Relaxed structures from a DFT study of a 5-layer stack of BN in Ab Bc Ca Ac Ca stacking; sites lettered from the bottom, anions in capitals

They can include metastable forms, forms that only their symmetry keeps from distorting, and reference structures, such as a clean host or a free molecule. Many lattices were held, and may come from another functional.

A free-standing sheet (5 B and 5 N atoms), relaxed in r2SCAN+rVV10:
10
Lattice="2.1632 -1.2489 0 2.1632 1.2489 0 0 0 27" pbc="T T F"
N 0 0 6.952
B 1.442 0 6.954
N 1.442 0 10.23
B 2.884 0 10.231
B 0 0 13.496
N 2.884 0 13.495
N 0 0 16.768
B 2.884 0 16.768
B 0 0 20.052
N 2.884 0 20.054

A free-standing sheet (5 B and 5 N atoms), relaxed in rev-vdW-DF2:
10
Lattice="2.1726 -1.2544 0 2.1726 1.2544 0 0 0 27" pbc="T T F"
N 0 0 6.957
B 1.448 0 6.959
N 1.448 0 10.23
B 2.897 0 10.231
B 0 0 13.493
N 2.897 0 13.492
N 0 0 16.768
B 2.897 0 16.767
B 0 0 20.051
N 2.897 0 20.053

A free-standing sheet (5 B and 5 N atoms), relaxed in optB86b-vdW:
10
Lattice="2.1739 -1.2551 0 2.1739 1.2551 0 0 0 27" pbc="T T F"
N 0 0 6.982
B 1.449 0 6.984
N 1.449 0 10.241
B 2.899 0 10.242
B 0 0 13.493
N 2.899 0 13.492
N 0 0 16.756
B 2.899 0 16.756
B 0 0 20.026
N 2.899 0 20.027

A free-standing sheet (5 B and 5 N atoms), relaxed in LDA:
10
Lattice="2.156 -1.2447 0 2.156 1.2447 0 0 0 27" pbc="T T F"
N 0 0 7.025
B 1.437 0 7.028
N 1.437 0 10.254
B 2.875 0 10.255
B 0 0 13.489
N 2.875 0 13.488
N 0 0 16.742
B 2.875 0 16.742
B 0 0 19.988
N 2.875 0 19.99
